Relaxed structures from a DFT study of the Σ3 (110)/(114)[1-10] asymmetric tilt grain boundary in rock-salt TiN

They can include metastable forms and reference structures, such as a clean host or a free molecule. Learned potentials proposed many of the starting structures, and made any amorphous part.

One form of the boundary (52 N and 52 Ti atoms), relaxed in r2SCAN:
104
Lattice="2.9926 0 0 0 12.6965 0.0004 0 -0.3128 26.8327" pbc="T T T"
N 1.496 0 0
Ti 1.496 6.348 0
N 1.496 8.464 0.024
Ti 1.496 10.573 0.006
Ti 0 -0.013 1.514
N 0 2.111 1.475
Ti 0 4.242 1.46
N 0 6.357 1.502
Ti 0 8.467 1.522
N 0 10.572 1.494
N 1.496 -0.01 2.99
Ti 1.496 2.108 2.957
N 1.496 4.226 2.972
Ti 1.496 6.345 3.011
Ti 1.496 10.586 3.016
N 1.496 8.474 3.056
N 0 2.104 4.418
N 0 10.606 4.43
Ti 0 12.64 4.426
Ti 0 4.174 4.494
N 0 6.308 4.511
Ti 0 8.643 4.596
Ti 1.496 1.955 5.934
N 1.496 4.143 5.893
Ti 1.496 6.33 5.889
N 1.496 8.298 5.925
N 0 0.46 6.459
Ti 1.496 11.752 7.04
Ti 0 4.065 7.388
N 0 10.417 7.495
Ti 1.496 8.942 7.814
N 1.496 2.615 7.96
Ti 0 1.223 8.396
N 0 7.641 8.462
Ti 1.496 6.248 8.941
N 1.496 12.502 8.91
N 0 4.795 9.38
Ti 0 11.089 9.488
Ti 1.496 3.382 9.88
N 1.496 9.706 9.938
N 0 1.96 10.402
Ti 0 8.325 10.445
Ti 1.496 0.54 10.916
N 1.496 6.897 10.911
Ti 0 5.481 11.393
N 0 11.828 11.443
N 1.496 4.074 11.896
Ti 1.496 10.425 11.953
Ti 0 2.669 12.403
N 0 9.015 12.449
N 1.496 1.254 12.894
Ti 1.496 7.595 12.927
Ti 0 -0.156 13.416
N 0 6.192 13.416
Ti 1.496 4.79 13.906
N 1.496 11.131 13.938
N 0 3.37 14.383
Ti 0 9.715 14.43
Ti 1.496 1.959 14.88
N 1.496 8.311 14.937
N 0 0.556 15.39
Ti 0 6.904 15.44
N 1.496 5.487 15.921
Ti 1.496 11.845 15.917
Ti 0 4.059 16.387
N 0 10.424 16.431
N 1.496 2.679 16.895
Ti 1.496 9.003 16.953
Ti 0 1.295 17.345
N 0 7.589 17.453
N 1.496 -0.118 17.923
Ti 1.496 6.137 17.892
N 0 4.743 18.37
Ti 0 11.162 18.437
N 1.496 9.77 18.872
Ti 1.496 3.443 19.018
N 0 1.967 19.337
Ti 0 8.32 19.445
Ti 1.496 0.632 19.792
N 0 11.925 20.373
N 1.496 4.086 20.907
Ti 1.496 6.055 20.944
N 1.496 8.242 20.94
Ti 1.496 10.429 20.899
Ti 0 3.742 22.237
N 0 6.077 22.321
Ti 0 8.211 22.339
Ti 0 -0.256 22.407
N 0 1.779 22.403
N 0 10.281 22.414
Ti 1.496 1.799 23.817
N 1.496 3.911 23.776
Ti 1.496 6.039 23.822
N 1.496 12.395 23.843
N 1.496 8.159 23.861
Ti 1.496 10.277 23.876
N 0 1.813 25.339
Ti 0 3.918 25.311
N 0 6.028 25.331
Ti 0 12.398 25.319
Ti 0 8.142 25.372
N 0 10.274 25.358
Ti 1.496 1.811 26.826
N 1.496 3.92 26.808

One form of the boundary (50 N and 50 Ti atoms), relaxed in r2SCAN:
100
Lattice="2.9926 0 0 0 12.6965 -0.0025 0 2.48 25.9182" pbc="T T T"
Ti 2.244 1.07 0.744
N 2.244 3.172 0.737
N 2.244 7.4 0.741
Ti 2.244 5.274 0.767
Ti 2.244 9.529 0.76
N 2.244 11.646 0.75
N 0.748 9.52 2.244
Ti 0.748 11.651 2.241
N 0.748 1.07 2.261
Ti 0.748 3.172 2.285
N 0.748 5.278 2.258
Ti 0.748 7.397 2.254
N 2.244 3.187 3.651
Ti 2.244 5.237 3.702
N 2.244 7.403 3.7
Ti 2.244 9.487 3.721
N 2.244 11.625 3.742
Ti 2.244 1.168 3.777
N 0.748 0.98 5.239
Ti 0.748 7.268 5.231
N 0.748 9.461 5.174
Ti 0.748 11.593 5.259
N 2.244 5.739 5.733
Ti 0.748 4.318 6.346
Ti 2.244 1.126 6.592
Ti 2.244 9.373 6.7
N 2.244 11.578 6.668
N 2.244 3.08 6.796
N 0.748 7.903 7.252
Ti 2.244 6.495 7.663
N 0.748 5.082 8.208
Ti 0.748 11.47 8.157
N 2.244 10.018 8.731
Ti 2.244 3.606 8.78
Ti 0.748 8.619 9.2
N 0.748 2.31 9.294
N 2.244 7.219 9.703
Ti 2.244 0.94 9.751
Ti 0.748 5.807 10.23
N 0.748 12.182 10.165
N 2.244 4.41 10.745
Ti 2.244 10.779 10.653
N 0.748 9.348 11.184
Ti 0.748 3.015 11.259
N 2.244 1.59 11.721
Ti 2.244 7.928 11.731
N 0.748 6.52 12.208
Ti 0.748 12.867 12.182
Ti 2.244 5.128 12.731
N 2.244 11.45 12.658
Ti 0.748 10.044 13.188
N 0.748 3.722 13.26
Ti 2.244 2.305 13.736
N 2.244 8.652 13.71
Ti 0.748 7.243 14.188
N 0.748 13.581 14.197
N 2.244 5.823 14.735
Ti 2.244 12.157 14.659
N 0.748 10.762 15.174
Ti 0.748 4.393 15.266
Ti 2.244 9.364 15.689
N 2.244 2.99 15.754
N 0.748 7.953 16.216
Ti 0.748 14.231 16.168
N 2.244 12.861 16.625
Ti 2.244 6.553 16.719
Ti 0.748 11.566 17.139
N 0.748 5.154 17.188
N 2.244 10.089 17.711
Ti 2.244 3.701 17.761
Ti 0.748 8.677 18.256
N 2.244 7.268 18.667
N 0.748 12.092 19.122
Ti 0.748 5.799 19.218
N 0.748 3.593 19.251
Ti 0.748 14.045 19.327
Ti 2.244 10.854 19.573
N 0.748 9.432 20.186
Ti 2.244 3.578 20.66
N 2.244 5.711 20.745
Ti 2.244 7.903 20.688
N 2.244 14.192 20.68
Ti 0.748 14.003 22.142
N 0.748 3.546 22.177
Ti 0.748 5.685 22.198
N 0.748 7.768 22.218
Ti 0.748 9.934 22.217
N 0.748 11.984 22.268
Ti 2.244 12 23.634
Ti 2.244 3.521 23.678
N 2.244 5.652 23.675
Ti 2.244 7.775 23.664
N 2.244 9.894 23.66
N 2.244 14.102 23.658
N 0.748 3.525 25.168
Ti 0.748 5.643 25.159
N 0.748 7.772 25.177
Ti 0.748 9.897 25.152
N 0.748 11.999 25.182
Ti 0.748 14.102 25.174

One form of the boundary (52 N and 52 Ti atoms), relaxed in r2SCAN:
104
Lattice="2.9926 0 0 0 12.6965 0 0 -4.7324 26.8041" pbc="T T T"
N 2.244 1.049 0.722
Ti 2.244 3.15 0.727
N 2.244 5.279 0.732
Ti 2.244 7.414 0.755
N 2.244 9.536 0.778
Ti 2.244 11.654 0.791
N 0.748 3.157 2.222
Ti 0.748 5.268 2.217
N 0.748 7.401 2.243
Ti 0.748 1.058 2.264
Ti 0.748 9.543 2.286
N 0.748 11.649 2.306
N 2.244 1.083 3.66
Ti 2.244 3.117 3.665
N 2.244 5.273 3.67
Ti 2.244 7.35 3.733
N 2.244 9.49 3.76
Ti 2.244 11.786 3.844
Ti 0.748 5.12 5.189
N 0.748 7.307 5.158
N 0.748 11.497 5.179
Ti 0.748 9.478 5.3
N 2.244 3.621 5.705
Ti 0.748 2.231 6.271
N 2.244 0.875 6.713
Ti 2.244 7.192 6.675
N 2.244 9.349 6.674
Ti 0.748 -0.468 6.98
N 0.748 5.735 7.222
Ti 2.244 4.36 7.639
Ti 0.748 9.247 8.144
N 0.748 2.928 8.158
Ti 2.244 1.467 8.713
N 2.244 7.816 8.721
N 0.748 0.104 9.146
Ti 0.748 6.441 9.19
Ti 2.244 -1.268 9.671
N 2.244 5.035 9.663
N 0.748 9.985 10.119
Ti 0.748 3.636 10.18
Ti 2.244 8.595 10.637
N 2.244 2.225 10.675
Ti 0.748 0.807 11.151
N 0.748 7.169 11.161
N 2.244 -0.609 11.647
Ti 2.244 5.746 11.675
Ti 0.748 -2.025 12.12
N 0.748 4.327 12.151
Ti 2.244 2.924 12.678
N 2.244 9.276 12.66
N 0.748 1.504 13.145
Ti 0.748 7.856 13.14
Ti 2.244 0.108 13.664
N 2.244 6.46 13.659
N 0.748 -1.312 14.144
Ti 0.748 5.04 14.126
N 2.244 3.637 14.653
Ti 2.244 9.99 14.684
Ti 0.748 2.219 15.129
N 0.748 8.573 15.157
N 2.244 0.795 15.643
Ti 2.244 7.157 15.653
N 0.748 5.739 16.129
Ti 0.748 -0.631 16.167
Ti 2.244 4.329 16.624
N 2.244 -2.021 16.685
N 0.748 2.929 17.141
Ti 0.748 9.232 17.133
Ti 2.244 1.523 17.614
N 2.244 7.86 17.658
N 0.748 0.148 18.083
Ti 0.748 6.497 18.091
N 2.244 5.037 18.646
Ti 2.244 -1.282 18.66
Ti 0.748 3.604 19.165
N 2.244 2.229 19.582
Ti 2.244 8.432 19.824
N 0.748 -1.385 20.13
Ti 0.748 0.772 20.129
N 0.748 7.089 20.091
Ti 2.244 5.733 20.533
N 0.748 4.343 21.1
Ti 2.244 -1.514 21.504
N 2.244 -3.533 21.625
N 2.244 0.657 21.647
Ti 2.244 2.844 21.615
Ti 0.748 -3.822 22.96
N 0.748 -1.526 23.044
Ti 0.748 0.614 23.071
N 0.748 2.691 23.134
Ti 0.748 4.847 23.139
N 0.748 6.882 23.144
N 2.244 -3.684 24.498
Ti 2.244 -1.579 24.518
Ti 2.244 6.906 24.54
N 2.244 0.563 24.561
Ti 2.244 2.696 24.587
N 2.244 4.807 24.582
Ti 0.748 -3.69 26.013
N 0.748 -1.572 26.026
Ti 0.748 0.55 26.049
N 0.748 2.685 26.072
Ti 0.748 4.815 26.077
N 0.748 6.915 26.082

One form of the boundary (100 N and 100 Ti atoms), relaxed in r2SCAN:
200
Lattice="5.9852 0 0.0002 2.9926 12.6965 -0.001 -2.9891 -1.9224 25.8064" pbc="T T T"
N 0.748 1.056 0.744
N 3.741 1.056 0.743
Ti 0.745 3.165 0.729
Ti 3.744 3.169 0.728
N 3.74 5.29 0.741
N 6.735 5.29 0.741
Ti 3.74 7.409 0.753
Ti 6.734 7.421 0.757
N 3.741 9.524 0.763
N 6.733 9.525 0.76
Ti 3.742 11.641 0.765
Ti 6.732 11.634 0.762
N 2.244 3.166 2.216
N 5.238 3.167 2.218
Ti 2.245 5.277 2.238
Ti 5.237 5.279 2.236
N 2.245 7.403 2.247
N 5.236 7.403 2.246
Ti 2.247 1.06 2.257
Ti 5.236 1.06 2.255
Ti 2.254 9.53 2.252
Ti 5.226 9.529 2.256
N 5.236 11.648 2.254
N 8.231 11.648 2.254
Ti 0.748 3.171 3.746
Ti 3.742 3.167 3.748
N 3.741 5.275 3.726
N 6.733 5.271 3.724
N 0.749 1.062 3.774
N 3.741 1.077 3.76
Ti 3.741 7.417 3.755
Ti 6.733 7.384 3.764
N 3.74 9.526 3.791
N 6.732 9.516 3.776
Ti 3.742 11.625 3.781
Ti 6.734 11.668 3.758
Ti 2.263 1.18 5.242
Ti 5.219 1.18 5.24
N 2.244 3.184 5.165
N 5.238 3.184 5.168
Ti 2.239 5.194 5.153
Ti 5.242 5.195 5.153
N 2.251 7.387 5.193
N 5.23 7.389 5.192
Ti 5.321 9.549 5.241
Ti 2.163 9.552 5.235
N 2.245 11.607 5.155
N 5.238 11.609 5.154
N 0.751 0.713 6.726
N 3.743 0.698 6.694
Ti 3.739 7.106 6.663
Ti 6.734 7.21 6.676
N 6.733 9.446 6.702
N 2.235 5.669 7.195
N 5.248 5.67 7.194
Ti 2.319 12.039 7.169
Ti 5.167 12.038 7.168
N 3.745 10.65 7.64
Ti 0.75 4.266 7.76
Ti 3.743 4.265 7.751
N 2.251 2.927 8.215
N 5.234 2.927 8.216
Ti 2.238 9.268 8.191
Ti 5.245 9.268 8.201
Ti 3.741 1.517 8.547
Ti 0.75 1.515 8.621
N 3.742 7.87 8.624
N 6.735 7.792 8.708
N -0.747 0.091 9.148
N 2.248 0.092 9.149
Ti 2.248 6.44 9.115
Ti 5.236 6.437 9.113
N 0.749 5.013 9.633
N 3.743 5.013 9.637
Ti 3.742 11.359 9.66
Ti 6.737 11.424 9.741
N 2.243 9.969 10.147
N 5.243 9.969 10.142
Ti 2.255 3.601 10.222
Ti 5.23 3.598 10.223
Ti 3.741 8.555 10.64
Ti 6.735 8.569 10.636
N 0.75 2.207 10.667
N 3.742 2.196 10.656
Ti -0.747 0.799 11.132
Ti 2.246 0.799 11.135
N 2.249 7.14 11.14
N 5.236 7.144 11.144
N 0.751 -0.601 11.662
N 3.741 -0.601 11.672
Ti 0.751 5.733 11.661
Ti 3.743 5.726 11.671
Ti 2.248 10.678 12.144
Ti 5.239 10.667 12.126
N 2.246 4.327 12.179
N 5.239 4.329 12.179
N 3.745 9.261 12.643
Ti 0.748 2.923 12.651
Ti 3.744 2.92 12.663
N 6.734 9.262 12.65
Ti 2.245 7.852 13.143
N -0.744 1.51 13.156
N 2.245 1.511 13.163
Ti 5.241 7.849 13.155
N 0.75 6.443 13.627
N 3.743 6.444 13.627
Ti 0.75 0.105 13.68
Ti 3.742 0.094 13.662
Ti 2.247 5.045 14.136
Ti 5.238 5.039 14.145
N 2.248 11.373 14.135
N 5.239 11.373 14.144
N 0.753 3.628 14.663
N 3.741 3.632 14.666
Ti 3.743 9.972 14.671
Ti 6.736 9.972 14.674
N 2.247 8.576 15.15
N 5.239 8.565 15.139
Ti -0.746 2.203 15.17
Ti 2.248 2.217 15.166
Ti 0.76 7.174 15.584
Ti 3.734 7.171 15.584
N 0.747 0.803 15.664
N 3.747 0.803 15.659
Ti -0.747 -0.652 16.065
Ti 2.248 -0.587 16.146
N 2.247 5.759 16.169
N 5.24 5.759 16.173
Ti 0.753 4.335 16.693
Ti 3.741 4.332 16.691
N 3.742 10.68 16.657
N 6.737 10.68 16.658
N -0.745 2.98 17.098
N 2.247 2.902 17.182
Ti 5.239 9.257 17.186
Ti 2.248 9.255 17.259
Ti 0.744 1.504 17.605
Ti 3.752 1.504 17.616
N 0.755 7.845 17.591
N 3.739 7.845 17.592
Ti 5.239 6.505 18.046
Ti 2.247 6.507 18.055
N 2.244 0.122 18.167
Ti 0.822 -1.267 18.638
Ti 3.67 -1.267 18.638
N 0.741 5.102 18.612
N 3.754 5.103 18.612
N -0.744 1.325 19.105
Ti -0.744 3.562 19.13
Ti 2.251 3.666 19.144
N 2.247 10.074 19.113
N 5.239 10.059 19.08
Ti 0.669 1.223 20.565
Ti 3.826 1.22 20.571
N 0.76 3.383 20.614
N 3.738 3.385 20.613
N 0.752 7.588 20.639
N 3.745 7.588 20.641
Ti 0.77 9.592 20.567
Ti 3.726 9.591 20.565
N 0.752 -0.837 20.652
N 3.745 -0.835 20.651
Ti 0.747 5.577 20.654
Ti 3.75 5.578 20.653
Ti -0.744 -0.896 22.048
Ti 2.248 -0.853 22.025
N 2.249 1.246 22.015
N -0.743 1.256 22.031
Ti -0.744 3.388 22.042
N 2.248 9.695 22.047
N 5.241 9.71 22.033
Ti 2.249 3.355 22.052
N -0.744 5.501 22.082
N 2.249 5.497 22.08
Ti 2.248 7.605 22.059
Ti 5.242 7.601 22.06
Ti 3.743 9.712 23.549
N -2.241 -0.877 23.552
N 0.753 -0.876 23.552
Ti 0.763 1.242 23.55
Ti 3.735 1.242 23.554
N 0.753 3.369 23.56
N 3.744 3.369 23.56
Ti 0.753 5.493 23.57
Ti 3.745 5.495 23.568
N 0.752 7.605 23.588
N 3.745 7.606 23.59
Ti 0.754 9.712 23.551
Ti -0.742 -0.862 25.044
Ti 2.248 -0.869 25.041
N -0.744 1.247 25.046
N 2.249 1.247 25.043
Ti -0.744 3.351 25.049
Ti 2.25 3.363 25.053
N -0.745 5.482 25.066
N 2.25 5.482 25.066
Ti 2.245 7.603 25.078
Ti 5.245 7.607 25.077
N 2.249 9.715 25.063
N 5.241 9.715 25.063
